Relaxed structures from a DFT study of HNMe2 adsorbed on GaN(0001), with OH on three in four of the top Ga atoms and H2O on the rest

They can include metastable forms and reference structures, such as a clean host or a free molecule. Learned potentials proposed many of the starting structures, and made any amorphous part.

A slab (C2Ga48H31N49O12), relaxed in r2SCAN+rVV10 with the first 57 atoms held:
142
Lattice="11.0056 0 0 -5.5028 9.5311 0 0 0 33" pbc="T T F"
H 1.828 0.011 5
H -0.904 1.588 5.001
H 1.827 3.166 5.001
H 7.331 3.188 5
H 4.599 4.765 5.001
H 7.33 6.343 5
H 1.828 6.365 5.001
H -0.904 7.942 5.001
H 1.827 9.52 5.001
N 7.339 0.003 6.021
N 4.586 1.588 5.954
N 10.085 1.588 6.021
N 1.836 3.18 6.021
N 7.339 3.174 6.02
N -0.917 4.766 5.954
N 4.582 4.765 6.021
N -3.667 6.357 6.02
N 1.836 6.351 6.021
N -0.921 7.942 6.021
N 4.586 7.942 5.954
N -3.667 9.528 6.02
Ga 3.708 0.068 6.604
Ga 0.917 1.588 6.64
Ga 6.341 1.589 6.604
Ga 3.708 3.109 6.604
Ga -1.795 3.245 6.604
Ga 0.839 4.766 6.604
Ga 6.42 4.765 6.64
Ga -1.795 6.286 6.604
Ga 3.708 6.422 6.604
Ga 0.917 7.942 6.64
Ga 6.342 7.943 6.604
Ga 3.708 9.463 6.603
N 3.668 0 8.56
N 9.171 0 8.56
N 0.917 1.589 8.56
N 6.42 1.589 8.56
N -1.834 3.177 8.56
N 3.668 3.177 8.56
N 0.917 4.766 8.56
N 6.42 4.766 8.56
N -1.834 6.354 8.56
N 3.668 6.354 8.56
N -4.586 7.943 8.56
N 0.917 7.943 8.56
Ga 1.834 0 9.198
Ga 7.337 0 9.198
Ga -0.917 1.589 9.198
Ga 4.586 1.589 9.198
Ga 1.834 3.177 9.198
Ga 7.337 3.177 9.198
Ga -0.917 4.766 9.198
Ga 4.586 4.766 9.198
Ga -3.668 6.354 9.198
Ga 1.834 6.354 9.198
Ga -0.917 7.943 9.198
Ga 4.586 7.943 9.198
N 1.843 0 11.137
N 7.325 0.001 11.148
N -0.907 1.597 11.13
N 1.832 3.174 11.139
N 7.332 3.164 11.145
N -0.918 4.776 11.139
N 4.589 4.767 11.142
N 7.337 6.344 11.137
N 1.832 6.355 11.137
N -0.913 7.941 11.146
N 4.584 7.955 11.134
N 4.585 1.588 11.158
Ga 9.166 0.022 11.766
Ga 0.922 1.582 11.793
Ga 6.412 1.584 11.826
Ga -1.83 3.185 11.777
Ga 3.662 3.178 11.788
Ga 0.914 4.764 11.789
Ga 6.428 4.755 11.787
Ga -1.837 6.357 11.804
Ga 3.666 6.364 11.76
Ga -4.58 7.941 11.762
Ga 0.917 7.936 11.805
Ga -1.829 9.523 11.808
N 9.173 0.037 13.703
N 0.932 1.569 13.728
N -1.828 3.189 13.7
N 3.658 3.2 13.741
N 6.424 4.738 13.731
N 0.915 4.763 13.727
N 3.681 6.381 13.706
N 0.928 7.923 13.745
N 6.418 7.935 13.695
N 6.405 1.571 13.808
N -1.858 6.359 13.751
N -1.826 9.516 13.757
Ga 4.594 7.978 14.248
Ga 4.593 4.778 14.284
Ga -0.899 1.621 14.365
Ga 4.55 1.594 14.402
Ga 1.815 3.173 14.379
Ga 7.362 3.161 14.39
Ga -0.926 4.773 14.375
Ga 1.845 6.333 14.374
Ga 7.314 6.343 14.369
Ga -0.912 7.928 14.426
Ga -3.664 9.506 14.37
Ga 1.85 9.505 14.377
O 4.215 1.65 16.223
O -0.816 1.767 16.197
O 1.856 3.072 16.222
O 7.524 3.104 16.224
O -0.925 4.942 16.206
O 4.613 5.065 16.205
O 2.221 6.176 16.188
O 6.924 6.24 16.182
O -0.76 7.865 16.246
O 4.562 8.252 16.197
O -3.914 9.186 16.179
O 2.118 9.288 16.219
H 3.44 2.236 16.387
H 3.756 5.569 16.393
H 5.447 5.624 16.379
H 3.7 8.746 16.382
H 5.347 8.813 16.438
H 9.325 2.113 16.478
H 1.091 2.537 16.496
H 7.895 3.951 16.514
H -0.834 6.934 16.517
H 1.562 8.539 16.491
H -0.561 4.141 16.604
H 1.598 5.556 16.591
H -3.905 7.113 16.567
H 2.258 0.103 16.708
H 5.256 1.591 17.294
H 6.88 1.293 17.451
N 6.039 1.425 18.028
H -0.027 8.938 18.03
H 6.35 3.475 18.257
C 5.731 0.178 18.758
C 6.172 2.612 18.891
H 4.873 0.358 19.404
H 5.246 2.741 19.448
H 1.085 9.412 19.362
H 7.001 2.477 19.586

A slab (C2Ga48H31N49O12), relaxed in r2SCAN+rVV10 with the first 57 atoms held:
142
Lattice="11.0056 0 0 -5.5028 9.5311 0 0 0 33" pbc="T T F"
H 1.828 0.011 5
H -0.904 1.588 5.001
H 1.827 3.166 5.001
H 7.331 3.188 5
H 4.599 4.765 5.001
H 7.33 6.343 5
H 1.828 6.365 5.001
H -0.904 7.942 5.001
H 1.827 9.52 5.001
N 7.339 0.003 6.021
N 4.586 1.588 5.954
N 10.085 1.588 6.021
N 1.836 3.18 6.021
N 7.339 3.174 6.02
N -0.917 4.766 5.954
N 4.582 4.765 6.021
N -3.667 6.357 6.02
N 1.836 6.351 6.021
N -0.921 7.942 6.021
N 4.586 7.942 5.954
N -3.667 9.528 6.02
Ga 3.708 0.068 6.604
Ga 0.917 1.588 6.64
Ga 6.341 1.589 6.604
Ga 3.708 3.109 6.604
Ga -1.795 3.245 6.604
Ga 0.839 4.766 6.604
Ga 6.42 4.765 6.64
Ga -1.795 6.286 6.604
Ga 3.708 6.422 6.604
Ga 0.917 7.942 6.64
Ga 6.342 7.943 6.604
Ga 3.708 9.463 6.603
N 3.668 0 8.56
N 9.171 0 8.56
N 0.917 1.589 8.56
N 6.42 1.589 8.56
N -1.834 3.177 8.56
N 3.668 3.177 8.56
N 0.917 4.766 8.56
N 6.42 4.766 8.56
N -1.834 6.354 8.56
N 3.668 6.354 8.56
N -4.586 7.943 8.56
N 0.917 7.943 8.56
Ga 1.834 0 9.198
Ga 7.337 0 9.198
Ga -0.917 1.589 9.198
Ga 4.586 1.589 9.198
Ga 1.834 3.177 9.198
Ga 7.337 3.177 9.198
Ga -0.917 4.766 9.198
Ga 4.586 4.766 9.198
Ga -3.668 6.354 9.198
Ga 1.834 6.354 9.198
Ga -0.917 7.943 9.198
Ga 4.586 7.943 9.198
N -0.912 1.6 11.129
N 1.836 3.173 11.143
N 7.336 3.162 11.145
N -0.917 4.776 11.139
N 4.585 4.768 11.144
N 7.337 6.339 11.133
N 1.828 6.358 11.14
N -0.913 7.941 11.144
N 4.584 7.956 11.135
N -3.665 9.525 11.129
N 7.324 0.001 11.154
N 4.593 1.592 11.159
Ga 9.166 0.022 11.771
Ga 0.919 1.574 11.775
Ga 6.421 1.588 11.842
Ga -1.83 3.19 11.788
Ga 3.669 3.176 11.787
Ga 6.428 4.75 11.785
Ga 0.912 4.766 11.784
Ga -1.839 6.357 11.801
Ga 3.664 6.369 11.762
Ga -4.579 7.931 11.764
Ga 0.913 7.94 11.815
Ga -1.833 9.528 11.79
N 9.178 0.042 13.705
N 0.933 1.563 13.705
N -1.82 3.201 13.713
N 6.418 4.731 13.718
N 0.921 4.758 13.728
N -1.859 6.359 13.744
N 3.674 6.389 13.708
N 6.422 7.921 13.696
N -1.841 9.528 13.723
N 6.418 1.582 13.832
N 3.665 3.195 13.758
N 0.914 7.923 13.765
Ga 1.816 3.164 14.3
Ga 4.595 4.79 14.273
Ga 4.597 7.983 14.262
Ga -0.899 1.625 14.354
Ga 4.555 1.579 14.405
Ga 7.379 3.181 14.44
Ga -0.917 4.781 14.398
Ga 1.846 6.337 14.382
Ga 7.312 6.338 14.378
Ga -0.938 7.942 14.395
Ga -3.669 9.507 14.368
Ga 1.857 9.505 14.408
O 4.134 1.612 16.211
O -0.645 1.806 16.169
O 1.78 2.871 16.222
O 7.793 3.424 16.205
O -0.674 5.068 16.195
O 4.574 5.07 16.197
O 2.171 6.1 16.188
O 6.955 6.216 16.198
O -1.015 8.164 16.216
O 4.663 8.222 16.184
O 2.243 9.289 16.201
O -3.967 9.361 16.189
H 2.555 2.264 16.42
H 0.899 2.412 16.415
H 3.694 5.536 16.398
H 5.388 5.649 16.378
H 3.828 8.736 16.413
H 5.516 8.74 16.381
H 9.575 2.241 16.539
H 7.381 5.382 16.474
H 4.191 0.705 16.555
H 1.431 5.62 16.591
H -0.954 7.293 16.636
H -3.343 8.72 16.559
H 1.614 8.688 16.62
H -1.357 4.584 16.678
H 7.101 3.19 16.909
H 5.13 2.844 17.65
H 6.264 0.849 18.024
N 6.012 2.916 18.152
H 5.718 4.94 18.614
C 6.303 1.632 18.778
C 5.979 4.008 19.115
H 7.314 1.65 19.19
H 5.605 1.389 19.592
H 6.97 4.127 19.559
H 5.263 3.835 19.93

A slab (C2Ga48H31N49O12), relaxed in r2SCAN+rVV10 with the first 57 atoms held:
142
Lattice="11.0056 0 0 -5.5028 9.5311 0 0 0 33" pbc="T T F"
H 1.828 0.011 5
H -0.904 1.588 5.001
H 1.827 3.166 5.001
H 7.331 3.188 5
H 4.599 4.765 5.001
H 7.33 6.343 5
H 1.828 6.365 5.001
H -0.904 7.942 5.001
H 1.827 9.52 5.001
N 7.339 0.003 6.021
N 4.586 1.588 5.954
N 10.085 1.588 6.021
N 1.836 3.18 6.021
N 7.339 3.174 6.02
N -0.917 4.766 5.954
N 4.582 4.765 6.021
N -3.667 6.357 6.02
N 1.836 6.351 6.021
N -0.921 7.942 6.021
N 4.586 7.942 5.954
N -3.667 9.528 6.02
Ga 3.708 0.068 6.604
Ga 0.917 1.588 6.64
Ga 6.341 1.589 6.604
Ga 3.708 3.109 6.604
Ga -1.795 3.245 6.604
Ga 0.839 4.766 6.604
Ga 6.42 4.765 6.64
Ga -1.795 6.286 6.604
Ga 3.708 6.422 6.604
Ga 0.917 7.942 6.64
Ga 6.342 7.943 6.604
Ga 3.708 9.463 6.603
N 3.668 0 8.56
N 9.171 0 8.56
N 0.917 1.589 8.56
N 6.42 1.589 8.56
N -1.834 3.177 8.56
N 3.668 3.177 8.56
N 0.917 4.766 8.56
N 6.42 4.766 8.56
N -1.834 6.354 8.56
N 3.668 6.354 8.56
N -4.586 7.943 8.56
N 0.917 7.943 8.56
Ga 1.834 0 9.198
Ga 7.337 0 9.198
Ga -0.917 1.589 9.198
Ga 4.586 1.589 9.198
Ga 1.834 3.177 9.198
Ga 7.337 3.177 9.198
Ga -0.917 4.766 9.198
Ga 4.586 4.766 9.198
Ga -3.668 6.354 9.198
Ga 1.834 6.354 9.198
Ga -0.917 7.943 9.198
Ga 4.586 7.943 9.198
N -0.911 1.599 11.13
N 1.838 3.173 11.144
N 7.336 3.163 11.144
N -0.916 4.776 11.138
N 4.585 4.768 11.143
N 7.337 6.34 11.132
N 1.828 6.357 11.141
N -0.913 7.941 11.143
N 4.583 7.956 11.136
N -3.665 9.524 11.129
N 7.324 0.002 11.155
N 4.593 1.592 11.159
Ga 9.166 0.023 11.773
Ga 0.92 1.575 11.775
Ga 6.421 1.59 11.842
Ga -1.83 3.19 11.787
Ga 3.672 3.176 11.79
Ga 0.913 4.765 11.785
Ga 6.428 4.751 11.784
Ga -1.839 6.356 11.8
Ga 3.664 6.368 11.762
Ga -4.58 7.931 11.764
Ga 0.913 7.94 11.813
Ga -1.834 9.528 11.79
N 9.176 0.043 13.709
N 0.934 1.563 13.706
N -1.819 3.201 13.712
N 6.418 4.734 13.714
N 0.923 4.755 13.732
N -1.859 6.357 13.742
N 3.673 6.388 13.708
N 6.42 7.92 13.695
N -1.843 9.526 13.721
N 6.418 1.585 13.832
N 3.67 3.195 13.764
N 0.915 7.924 13.764
Ga 1.821 3.162 14.304
Ga 4.598 4.793 14.28
Ga 4.595 7.981 14.261
Ga -0.898 1.627 14.356
Ga 4.556 1.574 14.409
Ga 7.377 3.186 14.437
Ga -0.916 4.78 14.399
Ga 1.845 6.338 14.382
Ga 7.312 6.338 14.379
Ga -0.938 7.939 14.391
Ga -3.671 9.504 14.366
Ga 1.853 9.507 14.408
O 4.145 1.559 16.217
O -0.642 1.811 16.173
O 1.817 2.859 16.225
O 7.766 3.482 16.199
O -0.673 5.066 16.196
O 4.577 5.089 16.198
O 2.163 6.121 16.19
O 6.96 6.219 16.197
O -1.014 8.153 16.213
O 4.653 8.231 16.184
O 2.203 9.313 16.213
O -3.98 9.353 16.188
H 2.603 2.257 16.417
H 0.944 2.396 16.428
H 3.702 5.554 16.406
H 5.392 5.662 16.389
H 3.825 8.746 16.416
H 5.509 8.75 16.377
H 4.125 0.63 16.504
H 9.613 2.312 16.528
H 7.347 5.358 16.46
H 1.423 5.646 16.597
H -0.968 7.279 16.627
H -3.382 8.686 16.557
H 1.582 8.688 16.61
H -1.388 4.627 16.675
H 7.204 3.015 16.911
H 5.961 1.5 17.655
N 6.467 2.233 18.142
H 4.72 3.369 18.216
H 8.155 1.028 18.373
C 5.522 3.059 18.884
C 7.515 1.666 18.982
H 6.033 3.95 19.254
H 8.119 2.476 19.397
H 5.088 2.533 19.745
H 7.116 1.079 19.821

A slab (C2Ga48H31N49O12), relaxed in r2SCAN+rVV10 with the first 57 atoms held:
142
Lattice="11.0056 0 0 -5.5028 9.5311 0 0 0 33" pbc="T T F"
H 1.828 0.011 5
H -0.904 1.588 5.001
H 1.827 3.166 5.001
H 7.331 3.188 5
H 4.599 4.765 5.001
H 7.33 6.343 5
H 1.828 6.365 5.001
H -0.904 7.942 5.001
H 1.827 9.52 5.001
N 7.339 0.003 6.021
N 4.586 1.588 5.954
N 10.085 1.588 6.021
N 1.836 3.18 6.021
N 7.339 3.174 6.02
N -0.917 4.766 5.954
N 4.582 4.765 6.021
N -3.667 6.357 6.02
N 1.836 6.351 6.021
N -0.921 7.942 6.021
N 4.586 7.942 5.954
N -3.667 9.528 6.02
Ga 3.708 0.068 6.604
Ga 0.917 1.588 6.64
Ga 6.341 1.589 6.604
Ga 3.708 3.109 6.604
Ga -1.795 3.245 6.604
Ga 0.839 4.766 6.604
Ga 6.42 4.765 6.64
Ga -1.795 6.286 6.604
Ga 3.708 6.422 6.604
Ga 0.917 7.942 6.64
Ga 6.342 7.943 6.604
Ga 3.708 9.463 6.603
N 3.668 0 8.56
N 9.171 0 8.56
N 0.917 1.589 8.56
N 6.42 1.589 8.56
N -1.834 3.177 8.56
N 3.668 3.177 8.56
N 0.917 4.766 8.56
N 6.42 4.766 8.56
N -1.834 6.354 8.56
N 3.668 6.354 8.56
N -4.586 7.943 8.56
N 0.917 7.943 8.56
Ga 1.834 0 9.198
Ga 7.337 0 9.198
Ga -0.917 1.589 9.198
Ga 4.586 1.589 9.198
Ga 1.834 3.177 9.198
Ga 7.337 3.177 9.198
Ga -0.917 4.766 9.198
Ga 4.586 4.766 9.198
Ga -3.668 6.354 9.198
Ga 1.834 6.354 9.198
Ga -0.917 7.943 9.198
Ga 4.586 7.943 9.198
N -0.912 1.6 11.129
N 1.836 3.173 11.143
N 7.336 3.162 11.145
N -0.917 4.776 11.138
N 4.585 4.768 11.144
N 7.336 6.339 11.133
N 1.828 6.358 11.14
N -0.914 7.941 11.144
N 4.584 7.955 11.135
N -3.665 9.524 11.129
N 7.324 0.001 11.154
N 4.593 1.592 11.159
Ga 9.167 0.022 11.771
Ga 0.919 1.574 11.775
Ga 6.421 1.588 11.843
Ga -1.83 3.19 11.787
Ga 3.669 3.176 11.787
Ga 6.428 4.749 11.786
Ga 0.912 4.766 11.784
Ga -1.84 6.357 11.801
Ga 3.664 6.368 11.762
Ga -4.579 7.931 11.765
Ga 0.913 7.939 11.815
Ga -1.834 9.528 11.79
N 9.178 0.041 13.705
N 0.933 1.563 13.705
N -1.82 3.201 13.712
N 6.418 4.73 13.718
N 0.921 4.758 13.728
N -1.86 6.358 13.744
N 3.674 6.388 13.709
N 6.422 7.92 13.696
N -1.842 9.528 13.723
N 6.417 1.581 13.833
N 3.665 3.195 13.758
N 0.914 7.923 13.767
Ga 1.816 3.164 14.3
Ga 4.594 4.79 14.275
Ga 4.597 7.982 14.263
Ga -0.899 1.625 14.354
Ga 4.554 1.578 14.405
Ga 7.379 3.18 14.441
Ga -0.917 4.78 14.398
Ga 1.846 6.337 14.383
Ga 7.311 6.337 14.379
Ga -0.938 7.942 14.395
Ga -3.669 9.506 14.368
Ga 1.857 9.504 14.41
O 4.128 1.61 16.209
O -0.646 1.806 16.17
O 1.78 2.872 16.222
O 7.791 3.425 16.206
O -0.675 5.066 16.195
O 4.576 5.071 16.199
O 2.169 6.103 16.189
O 6.954 6.21 16.198
O -1.022 8.163 16.216
O 4.666 8.223 16.184
O 2.246 9.291 16.203
O -3.967 9.359 16.19
H 2.555 2.265 16.419
H 0.898 2.413 16.415
H 3.697 5.537 16.401
H 5.391 5.65 16.377
H 3.833 8.739 16.414
H 5.521 8.739 16.38
H 9.575 2.244 16.538
H 7.376 5.372 16.47
H 4.182 0.703 16.552
H 1.43 5.622 16.592
H -0.959 7.292 16.635
H -3.34 8.72 16.56
H 1.624 8.683 16.622
H -1.361 4.586 16.678
H 7.103 3.17 16.908
H 5.13 2.857 17.656
H 6.179 0.816 18.016
N 6.018 2.893 18.149
H 5.808 4.926 18.619
C 6.262 1.597 18.771
C 6.037 3.983 19.115
H 7.279 1.571 19.169
H 7.036 4.062 19.549
H 5.565 1.383 19.593
H 5.322 3.837 19.937

A slab (C2Ga48H31N49O12), relaxed in r2SCAN+rVV10 with the first 57 atoms held:
142
Lattice="11.0056 0 0 -5.5028 9.5311 0 0 0 33" pbc="T T F"
H 1.828 0.011 5
H -0.904 1.588 5.001
H 1.827 3.166 5.001
H 7.331 3.188 5
H 4.599 4.765 5.001
H 7.33 6.343 5
H 1.828 6.365 5.001
H -0.904 7.942 5.001
H 1.827 9.52 5.001
N 7.339 0.003 6.021
N 4.586 1.588 5.954
N 10.085 1.588 6.021
N 1.836 3.18 6.021
N 7.339 3.174 6.02
N -0.917 4.766 5.954
N 4.582 4.765 6.021
N -3.667 6.357 6.02
N 1.836 6.351 6.021
N -0.921 7.942 6.021
N 4.586 7.942 5.954
N -3.667 9.528 6.02
Ga 3.708 0.068 6.604
Ga 0.917 1.588 6.64
Ga 6.341 1.589 6.604
Ga 3.708 3.109 6.604
Ga -1.795 3.245 6.604
Ga 0.839 4.766 6.604
Ga 6.42 4.765 6.64
Ga -1.795 6.286 6.604
Ga 3.708 6.422 6.604
Ga 0.917 7.942 6.64
Ga 6.342 7.943 6.604
Ga 3.708 9.463 6.603
N 3.668 0 8.56
N 9.171 0 8.56
N 0.917 1.589 8.56
N 6.42 1.589 8.56
N -1.834 3.177 8.56
N 3.668 3.177 8.56
N 0.917 4.766 8.56
N 6.42 4.766 8.56
N -1.834 6.354 8.56
N 3.668 6.354 8.56
N -4.586 7.943 8.56
N 0.917 7.943 8.56
Ga 1.834 0 9.198
Ga 7.337 0 9.198
Ga -0.917 1.589 9.198
Ga 4.586 1.589 9.198
Ga 1.834 3.177 9.198
Ga 7.337 3.177 9.198
Ga -0.917 4.766 9.198
Ga 4.586 4.766 9.198
Ga -3.668 6.354 9.198
Ga 1.834 6.354 9.198
Ga -0.917 7.943 9.198
Ga 4.586 7.943 9.198
N -0.912 1.602 11.133
N 4.582 1.594 11.146
N 1.839 3.176 11.145
N 7.333 3.17 11.148
N -0.915 4.772 11.141
N 4.593 4.773 11.148
N 7.336 6.335 11.14
N 1.831 6.351 11.144
N -0.909 7.945 11.137
N 4.58 7.951 11.139
N -3.669 9.522 11.128
N 1.829 9.529 11.144
Ga 9.172 0.021 11.773
Ga 0.922 1.578 11.771
Ga 6.412 1.583 11.804
Ga -1.834 3.19 11.79
Ga 3.677 3.186 11.794
Ga 0.913 4.763 11.794
Ga 6.423 4.752 11.816
Ga -1.833 6.361 11.788
Ga 3.665 6.361 11.786
Ga 0.92 7.938 11.802
Ga 6.421 7.929 11.764
Ga -1.836 9.529 11.78
N 9.183 0.045 13.716
N 0.937 1.566 13.701
N -1.831 3.203 13.728
N 0.917 4.75 13.75
N -1.833 6.373 13.723
N 3.668 6.383 13.734
N 0.925 7.929 13.746
N 6.416 7.915 13.695
N -1.848 9.527 13.711
N 6.398 1.567 13.759
N 3.68 3.206 13.753
N 6.426 4.732 13.774
Ga 1.84 3.162 14.299
Ga 4.591 7.974 14.277
Ga -3.671 9.504 14.349
Ga -0.89 1.633 14.358
Ga 4.555 1.583 14.379
Ga 7.351 3.143 14.397
Ga -0.919 4.791 14.395
Ga 4.594 4.8 14.399
Ga -3.653 6.343 14.366
Ga 1.838 6.343 14.401
Ga -0.92 7.955 14.375
Ga 1.846 9.514 14.365
O 7.64 0.003 16.2
O 4.176 1.568 16.194
O -0.574 1.835 16.173
O 1.843 2.854 16.216
O 7.538 2.854 16.23
O -0.826 5.026 16.217
O 4.574 5.055 16.234
O 2.011 6.22 16.222
O -3.637 6.318 16.208
O -0.931 8.232 16.196
O 4.713 8.314 16.192
O -3.959 9.351 16.186
H 5.608 8.827 16.334
H 7.492 1.886 16.381
H 2.635 2.258 16.396
H 0.967 2.374 16.397
H 4.208 0.638 16.482
H -1.223 2.456 16.533
H -1.717 5.234 16.537
H 3.705 5.459 16.451
H 6.447 6.163 16.469
H -3.415 8.612 16.502
H 3.935 8.861 16.453
H 1.242 5.754 16.582
H 1.478 8.973 16.631
H -0.824 7.389 16.653
H 6.725 3.486 17.419
H 5.371 4.415 17.494
H 4.855 2.218 18.15
N 6.057 3.92 18.134
H 7.303 5.589 18.382
C 5.365 2.85 18.875
C 6.774 4.869 19.003
H 6.096 2.272 19.438
H 4.644 3.293 19.562
H 7.488 4.322 19.618
H 6.062 5.384 19.648
